Relaxed surfaces of RhTi23O48 (Cm)

Miller indices refer to the conventional cell with roughly a = 12.2 Å, b = 11.3 Å, c = 13.1 Å, beta = 107.0°. A slab's termination, or an adsorbate's site, needn't be the most stable one. Unless it was free, the lattice is the bulk crystal's, which may come from another functional.

A (001) slab (48 O, 1 Rh and 23 Ti atoms, net moment 1 μB), relaxed in r2SCAN+U with the first 21 atoms held:
72
Lattice="8.3116 0 0 -0.6768 8.284 0 0 0 25.622" pbc="T T F"
O 1.574 1.124 6.097
O 6.643 6.623 6.097
O 4.113 3.869 6.151
O 4.512 0.942 6.302
O 7.063 3.71 6.302
O 1.204 4.01 6.323
O 1.261 6.497 6.303
O 3.736 6.758 6.324
O 6.988 1.219 6.371
Ti 0.274 2.317 6.614
Ti 2.827 5.054 6.618
Ti -0.343 5.427 6.641
Ti 5.348 7.823 6.614
Ti 2.198 8.183 6.641
Ti 5.45 2.637 6.71
O 2.777 0.008 8.418
O 0.395 2.262 8.434
O 5.414 2.67 8.445
O 2.903 4.984 8.436
O 7.853 5.515 8.418
O 5.412 7.707 8.434
Ti 0.236 2.391 10.192
Ti 2.795 5.084 10.202
Ti -0.341 5.476 10.237
Ti 5.271 7.854 10.192
Ti 2.148 8.177 10.236
O 1.267 6.492 10.306
O 4.463 0.934 10.354
Rh 5.527 2.566 10.367
O 7.067 3.76 10.353
O 7.019 1.191 10.541
O 1.208 4.004 10.621
O 3.743 6.754 10.62
O 1.539 1.127 10.763
O 4.08 3.899 10.763
O 6.637 6.658 10.763
O 5.547 2.547 12.35
O -0.237 5.345 12.39
O 2.288 8.085 12.389
O 0.102 2.453 12.526
O 2.66 5.208 12.54
O 5.198 7.982 12.525
O 2.581 2.724 12.838
O 5.13 5.489 12.838
O -0.635 8.245 12.847
Ti 1.67 1.03 12.893
Ti 6.914 1.287 12.936
Ti 4.179 3.808 12.851
Ti 1.097 4.085 12.896
Ti 6.744 6.535 12.893
Ti 3.652 6.857 12.896
O 1.754 0.932 14.72
O 6.724 1.464 14.686
O 4.326 3.673 14.685
O 0.948 4.211 14.67
O 6.849 6.461 14.72
O 3.515 6.997 14.67
Ti 1.669 1.016 16.492
Ti 6.825 1.372 16.502
Ti 4.215 3.777 16.458
Ti 1.057 4.132 16.477
Ti 6.759 6.539 16.492
Ti 3.604 6.895 16.477
O 2.671 5.2 16.743
O 0.124 2.438 16.779
O 2.591 2.723 16.822
O 5.133 5.481 16.822
O 5.216 7.964 16.779
O -0.633 8.245 16.846
O 5.527 2.567 17.011
O -0.235 5.326 17.016
O 2.308 8.086 17.015

A (001) slab with H added as an adsorbate (1 H, 48 O, 1 Rh and 23 Ti atoms), relaxed in r2SCAN+U with the first 21 atoms held:
73
Lattice="8.3116 0 0 -0.6768 8.284 0 0 0 25.622" pbc="T T F"
O 1.574 1.124 6.097
O 6.643 6.623 6.097
O 4.113 3.869 6.151
O 4.512 0.942 6.302
O 7.063 3.71 6.302
O 1.204 4.01 6.323
O 1.261 6.497 6.303
O 3.736 6.758 6.324
O 6.988 1.219 6.371
Ti 0.274 2.317 6.614
Ti 2.827 5.054 6.618
Ti -0.343 5.427 6.641
Ti 5.348 7.823 6.614
Ti 2.198 8.183 6.641
Ti 5.45 2.637 6.71
O 2.777 0.008 8.418
O 0.395 2.262 8.434
O 5.414 2.67 8.445
O 2.903 4.984 8.436
O 7.853 5.515 8.418
O 5.412 7.707 8.434
Ti 0.207 2.409 10.182
Ti 2.778 5.099 10.189
Ti -0.348 5.459 10.228
Ti 5.253 7.882 10.183
Ti 2.166 8.186 10.227
O 1.285 6.477 10.314
O 4.454 0.875 10.383
Rh 5.53 2.564 10.39
O 7.125 3.773 10.382
O 7.035 1.177 10.607
O 1.235 3.992 10.665
O 3.756 6.729 10.667
O 1.549 1.132 10.8
O 4.075 3.906 10.802
O 6.633 6.648 10.799
O -0.218 5.354 12.431
O 2.281 8.065 12.436
O 5.554 2.543 12.454
O 0.107 2.45 12.557
O 2.652 5.217 12.588
O 5.203 7.977 12.555
Ti 4.196 3.793 12.776
Ti 1.674 1.028 12.851
Ti 6.912 1.289 12.893
O 2.591 2.72 12.863
Ti 1.107 4.082 12.88
O 5.135 5.479 12.864
Ti 6.749 6.532 12.856
Ti 3.658 6.847 12.875
O -0.623 8.236 12.888
O 1.772 0.964 14.745
O 6.751 1.431 14.714
O 4.286 3.706 14.726
O 0.912 4.189 14.693
O 6.83 6.434 14.743
O 3.549 7.032 14.695
Ti 4.099 3.877 16.422
Ti 1.694 1.037 16.476
Ti 6.938 1.266 16.458
Ti 1.014 4.133 16.466
Ti 6.745 6.497 16.479
Ti 3.614 6.922 16.462
O 2.644 5.229 16.7
O 0.066 2.447 16.812
O 5.125 5.447 16.841
O 5.237 7.934 16.845
O -0.618 8.237 16.791
O 2.545 2.753 16.873
O 2.377 8.168 17.047
O 5.338 2.366 17.139
O -0.249 5.322 17.063
H 4.712 1.7 17.468

A (001) slab with H added as an adsorbate (1 H, 48 O, 1 Rh and 23 Ti atoms), relaxed in r2SCAN+U with the first 21 atoms held:
73
Lattice="8.3116 0 0 -0.6768 8.284 0 0 0 25.622" pbc="T T F"
O 5.509 2.583 6.1
O -0.254 5.341 6.097
O 2.291 8.102 6.097
O 0.106 2.454 6.333
O 2.571 2.739 6.299
O 5.114 5.498 6.298
O 5.197 7.979 6.332
O -0.65 8.259 6.277
O 2.653 5.215 6.37
Ti 1.651 1.031 6.634
Ti 6.805 1.387 6.6
Ti 1.038 4.146 6.628
Ti 6.741 6.553 6.634
Ti 3.586 6.911 6.628
Ti 4.195 3.793 6.667
O 1.741 0.946 8.403
O 6.699 1.485 8.419
O 4.307 3.69 8.434
O 0.922 4.233 8.438
O 6.834 6.471 8.403
O 3.491 7.02 8.439
Ti 1.644 1.043 10.232
Ti 6.875 1.325 10.173
Ti 1.087 4.104 10.211
Ti 6.726 6.56 10.232
Ti 3.636 6.861 10.206
O 2.562 2.742 10.276
Ti 4.178 3.806 10.274
O 5.11 5.508 10.276
O -0.664 8.269 10.27
O 0.082 2.475 10.596
O 2.637 5.23 10.585
O 5.171 8.002 10.606
O 5.531 2.57 10.746
O -0.249 5.375 10.739
O 2.256 8.078 10.729
O 1.533 1.142 12.341
O 4.056 3.929 12.368
O 6.602 6.67 12.361
O 1.207 4.012 12.473
O 3.73 6.753 12.508
O 7 1.215 12.561
O 4.419 0.911 12.78
Rh 5.499 2.601 12.767
O 7.102 3.805 12.818
O 1.245 6.499 12.827
Ti 2.142 8.191 12.839
Ti 0.197 2.421 12.884
Ti 2.768 5.094 12.886
Ti -0.377 5.491 12.86
Ti 5.228 7.918 12.885
O 0.445 2.203 14.649
O 5.368 2.732 14.746
O 2.804 4.945 14.697
O 5.441 7.8 14.685
O 2.091 8.244 14.725
O 7.822 5.607 14.755
Ti 0.381 2.208 16.446
Ti 5.308 2.663 16.431
Ti 2.718 5.059 16.467
Ti -0.37 5.586 16.489
Ti 5.325 7.911 16.456
Ti 2.25 8.132 16.452
O 3.769 6.727 16.712
O 4.511 0.931 16.842
O 6.973 1.488 16.759
O 0.922 4 16.773
O 1.281 6.48 16.89
O 1.625 1.07 17.037
O 3.884 3.82 17.046
O 6.558 4.188 17.101
O 6.683 6.863 17.08
H 5.887 4.764 17.494

A (001) slab with H added as an adsorbate (1 H, 48 O, 1 Rh and 23 Ti atoms), relaxed in r2SCAN+U with the first 21 atoms held:
73
Lattice="8.3116 0 0 -0.6768 8.284 0 0 0 25.622" pbc="T T F"
O 5.509 2.583 6.1
O -0.254 5.341 6.097
O 2.291 8.102 6.097
O 0.106 2.454 6.333
O 2.571 2.739 6.299
O 5.114 5.498 6.298
O 5.197 7.979 6.332
O -0.65 8.259 6.277
O 2.653 5.215 6.37
Ti 1.651 1.031 6.634
Ti 6.805 1.387 6.6
Ti 1.038 4.146 6.628
Ti 6.741 6.553 6.634
Ti 3.586 6.911 6.628
Ti 4.195 3.793 6.667
O 1.741 0.946 8.403
O 6.699 1.485 8.419
O 4.307 3.69 8.434
O 0.922 4.233 8.438
O 6.834 6.471 8.403
O 3.491 7.02 8.439
Ti 1.642 1.045 10.232
Ti 6.874 1.325 10.168
Ti 1.088 4.105 10.211
Ti 6.727 6.562 10.232
Ti 3.632 6.865 10.211
O 2.557 2.741 10.274
Ti 4.18 3.808 10.273
O 5.111 5.512 10.274
O -0.663 8.271 10.273
O 0.077 2.475 10.61
O 2.637 5.229 10.574
O 5.174 8.005 10.61
O 5.531 2.562 10.731
O -0.239 5.385 10.742
O 2.247 8.084 10.741
O 4.066 3.913 12.339
O 1.522 1.152 12.366
O 6.611 6.673 12.366
O 1.209 4.019 12.476
O 3.728 6.751 12.475
O 7.009 1.2 12.619
O 4.416 0.901 12.793
Rh 5.507 2.584 12.755
O 7.096 3.809 12.793
Ti 0.189 2.438 12.892
Ti 2.789 5.089 12.877
Ti -0.367 5.493 12.859
O 1.257 6.501 12.86
Ti 5.22 7.896 12.892
Ti 2.13 8.202 12.859
O 0.427 2.359 14.692
O 5.42 2.664 14.719
O 2.955 4.938 14.658
O 5.318 7.666 14.692
O 2.696 0.026 14.755
O 7.828 5.594 14.755
Ti 5.486 2.604 16.403
Ti 2.851 0.046 16.487
Ti 0.255 2.403 16.46
Ti 2.924 4.966 16.453
Ti 7.821 5.438 16.487
Ti 5.26 7.833 16.461
O 7.021 1.189 16.685
O 1.182 4.278 16.783
O 3.468 6.758 16.782
O 4.511 0.933 16.851
O 7.071 3.711 16.85
O 4.159 3.828 17.011
O 1.61 1.347 17.077
O 6.424 6.57 17.076
O 0.77 6.951 17.135
H 0.111 7.559 17.503

A (001) slab with H added as an adsorbate (1 H, 48 O, 1 Rh and 23 Ti atoms), relaxed in r2SCAN+U with the first 21 atoms held:
73
Lattice="8.3116 0 0 -0.6768 8.284 0 0 0 25.622" pbc="T T F"
O 5.509 2.583 6.1
O -0.254 5.341 6.097
O 2.291 8.102 6.097
O 0.106 2.454 6.333
O 2.571 2.739 6.299
O 5.114 5.498 6.298
O 5.197 7.979 6.332
O -0.65 8.259 6.277
O 2.653 5.215 6.37
Ti 1.651 1.031 6.634
Ti 6.805 1.387 6.6
Ti 1.038 4.146 6.628
Ti 6.741 6.553 6.634
Ti 3.586 6.911 6.628
Ti 4.195 3.793 6.667
O 1.741 0.946 8.403
O 6.699 1.485 8.419
O 4.307 3.69 8.434
O 0.922 4.233 8.438
O 6.834 6.471 8.403
O 3.491 7.02 8.439
Ti 1.642 1.044 10.233
Ti 6.876 1.327 10.17
Ti 1.088 4.105 10.209
Ti 6.728 6.56 10.233
Ti 3.634 6.862 10.208
O 2.561 2.74 10.279
Ti 4.179 3.807 10.274
O 5.108 5.511 10.272
O -0.664 8.272 10.268
O 0.084 2.474 10.608
O 2.637 5.227 10.584
O 5.167 8.01 10.607
O 5.527 2.564 10.738
O -0.243 5.375 10.729
O 2.253 8.083 10.736
O 6.6 6.677 12.341
O 1.525 1.143 12.362
O 4.067 3.928 12.365
O 1.22 4.008 12.504
O 3.729 6.75 12.497
O 7.01 1.21 12.6
O 4.414 0.911 12.799
Rh 5.514 2.595 12.761
O 7.115 3.794 12.789
O 1.26 6.488 12.824
Ti 2.14 8.19 12.846
Ti 0.202 2.429 12.904
Ti 2.784 5.09 12.899
Ti -0.373 5.5 12.859
Ti 5.224 7.908 12.884
O 0.443 2.272 14.71
O 5.465 2.718 14.727
O 2.898 4.954 14.717
O 7.752 5.664 14.698
O 5.369 7.736 14.686
O 2.044 8.218 14.734
Ti 5.512 2.678 16.409
Ti 0.272 2.209 16.479
Ti 2.936 5.075 16.491
Ti 7.818 5.579 16.455
Ti 5.263 7.904 16.453
Ti 2.179 8.119 16.463
O 4.457 0.981 16.761
O 6.965 1.257 16.779
O 7.324 3.764 16.784
O 1.251 6.25 16.808
O 3.702 6.785 16.828
O 4.301 3.982 17.028
O 1.501 0.933 17.068
O 1.679 3.573 17.128
O 6.549 6.716 17.068
H 2.344 2.961 17.473

A (001) slab with H added as an adsorbate (1 H, 48 O, 1 Rh and 23 Ti atoms), relaxed in r2SCAN+U with the first 21 atoms held:
73
Lattice="8.3116 0 0 -0.6768 8.284 0 0 0 25.622" pbc="T T F"
O 5.509 2.583 6.1
O -0.254 5.341 6.097
O 2.291 8.102 6.097
O 0.106 2.454 6.333
O 2.571 2.739 6.299
O 5.114 5.498 6.298
O 5.197 7.979 6.332
O -0.65 8.259 6.277
O 2.653 5.215 6.37
Ti 1.651 1.031 6.634
Ti 6.805 1.387 6.6
Ti 1.038 4.146 6.628
Ti 6.741 6.553 6.634
Ti 3.586 6.911 6.628
Ti 4.195 3.793 6.667
O 1.741 0.946 8.403
O 6.699 1.485 8.419
O 4.307 3.69 8.434
O 0.922 4.233 8.438
O 6.834 6.471 8.403
O 3.491 7.02 8.439
Ti 1.643 1.046 10.232
Ti 6.875 1.323 10.17
Ti 1.084 4.104 10.21
Ti 6.726 6.56 10.232
Ti 3.633 6.869 10.21
O 2.561 2.744 10.278
Ti 4.18 3.807 10.271
O 5.108 5.507 10.278
O -0.663 8.27 10.269
O 0.08 2.477 10.599
O 2.637 5.23 10.591
O 5.172 8.002 10.597
O 5.527 2.567 10.735
O -0.24 5.382 10.731
O 2.25 8.084 10.732
O 1.525 1.155 12.357
O 4.057 3.92 12.381
O 6.607 6.669 12.355
O 1.206 4.021 12.481
O 3.726 6.752 12.481
O 7.003 1.204 12.586
O 4.424 0.899 12.777
Rh 5.504 2.584 12.755
O 7.095 3.8 12.778
O 1.251 6.508 12.845
Ti 0.186 2.433 12.892
Ti 2.777 5.099 12.866
Ti -0.37 5.488 12.86
Ti 5.226 7.895 12.896
Ti 2.136 8.206 12.856
O 2.755 0.035 14.734
O 0.407 2.307 14.684
O 5.402 2.669 14.724
O 2.863 5.014 14.698
O 7.821 5.543 14.732
O 5.377 7.684 14.683
Ti 5.517 2.566 16.4
Ti 2.684 5.184 16.442
Ti 0.27 2.344 16.463
Ti -0.403 5.432 16.474
Ti 5.334 7.801 16.469
Ti 2.186 8.231 16.472
O 6.996 1.215 16.691
O 7.02 3.723 16.82
O 1.155 4.043 16.832
O 1.252 6.516 16.782
O 3.738 6.714 16.801
O 4.515 0.913 16.855
O 1.623 1.22 17.048
O 3.896 3.685 17.11
O 6.622 6.635 17.063
H 3.284 3.004 17.432

A (001) slab with H added as an adsorbate (1 H, 48 O, 1 Rh and 23 Ti atoms), relaxed in r2SCAN+U with the first 21 atoms held:
73
Lattice="8.3116 0 0 -0.6768 8.284 0 0 0 25.622" pbc="T T F"
O 5.509 2.583 6.1
O -0.254 5.341 6.097
O 2.291 8.102 6.097
O 0.106 2.454 6.333
O 2.571 2.739 6.299
O 5.114 5.498 6.298
O 5.197 7.979 6.332
O -0.65 8.259 6.277
O 2.653 5.215 6.37
Ti 1.651 1.031 6.634
Ti 6.805 1.387 6.6
Ti 1.038 4.146 6.628
Ti 6.741 6.553 6.634
Ti 3.586 6.911 6.628
Ti 4.195 3.793 6.667
O 1.741 0.946 8.403
O 6.699 1.485 8.419
O 4.307 3.69 8.434
O 0.922 4.233 8.438
O 6.834 6.471 8.403
O 3.491 7.02 8.439
Ti 1.643 1.043 10.232
Ti 6.876 1.327 10.171
Ti 1.091 4.1 10.208
Ti 6.725 6.561 10.231
Ti 3.629 6.864 10.21
O 2.559 2.743 10.275
Ti 4.179 3.808 10.274
O 5.111 5.509 10.275
O -0.664 8.269 10.27
O 0.079 2.477 10.598
O 2.637 5.229 10.578
O 5.173 8.001 10.61
O 5.522 2.56 10.735
O -0.242 5.379 10.735
O 2.254 8.088 10.731
O 1.522 1.15 12.354
O 4.061 3.926 12.361
O 6.609 6.669 12.37
O 1.214 4.011 12.494
O 3.727 6.758 12.478
O 7.001 1.207 12.574
O 4.417 0.908 12.797
Rh 5.505 2.596 12.758
O 7.099 3.804 12.777
Ti -0.365 5.485 12.839
O 1.253 6.5 12.821
Ti 0.188 2.426 12.897
Ti 2.783 5.101 12.889
Ti 5.217 7.911 12.873
Ti 2.128 8.199 12.861
O 0.371 2.25 14.684
O 5.426 2.719 14.726
O 2.923 5.037 14.691
O -0.434 5.539 14.741
O 5.364 7.729 14.685
O 2.021 8.269 14.732
Ti 5.448 2.686 16.412
Ti 5.217 7.945 16.435
Ti 0.26 2.3 16.469
Ti 2.84 5.088 16.473
Ti -0.248 5.349 16.451
Ti 2.133 8.19 16.476
O 1.222 4.014 16.728
O 4.479 0.969 16.755
O 6.987 1.178 16.753
O 3.687 6.796 16.838
O 7.094 3.694 16.866
O 1.205 6.512 16.866
O 4.174 3.981 17.008
O 1.553 1.143 17.065
O 6.435 6.434 17.138
H 5.812 5.749 17.433
